Relaxed crystal structures

LiNiSnO4 (Imma), relaxed in r2SCANh:
{"group": "Imma", "cell": {"a": 5.676, "b": 6.141, "c": 8.707}, "sites": [["Li", "4e", 0, 0.25, 0.6277], ["Ni", "4c", 0.25, 0.25, 0.25], ["Sn", "4a", 0, 0, 0], ["O", "8h", 0, 0.0437, 0.2385], ["O", "8i", 0.2373, 0.25, 0.0043]]}

Li5Ni3Sn2O10 (P1), relaxed in r2SCAN+U:
{"group": "P1", "cell": {"a": 5.128, "b": 5.186, "c": 7.917, "alpha": 71.19, "beta": 71.3, "gamma": 80.59}, "sites": [["Li", "1a", 0, 0, 0], ["Li", "1a", 0.002, 0.6801, 0.7925], ["Li", "1a", 0.0047, 0.8249, 0.3931], ["Li", "1a", 0.4896, 0.7426, 0.0909], ["Li", "1a", 0.9852, 0.4638, 0.1789], ["Ni", "1a", 0.5011, 0.5429, 0.489], ["Ni", "1a", 0.501, 0.9415, 0.6915], ["Ni", "1a", 0.9982, 0.2428, 0.5888], ["Sn", "1a", 0.4912, 0.3467, 0.8913], ["Sn", "1a", 0.5072, 0.1366, 0.2929], ["O", "1a", 0.2553, 0.9041, 0.536], ["O", "1a", 0.2606, 0.1031, 0.1375], ["O", "1a", 0.2598, 0.6905, 0.9331], ["O", "1a", 0.2722, 0.4798, 0.3582], ["O", "1a", 0.2761, 0.3124, 0.7151], ["O", "1a", 0.7259, 0.7759, 0.2649], ["O", "1a", 0.7252, 0.5844, 0.6338], ["O", "1a", 0.7398, 0.3768, 0.0438], ["O", "1a", 0.7454, 0.1919, 0.4431], ["O", "1a", 0.7455, 0.0153, 0.8307]]}

NiSnTeO6 (P-31c), relaxed in r2SCAN+U:
{"group": "P-31c", "cell": {"a": 5.073, "c": 8.894}, "sites": [["Ni", "2c", "1/3", "2/3", 0.25], ["Sn", "2b", 0, 0, 0], ["Te", "2d", "2/3", "1/3", 0.25], ["O", "12i", 0.0173, 0.3512, 0.6296]]}
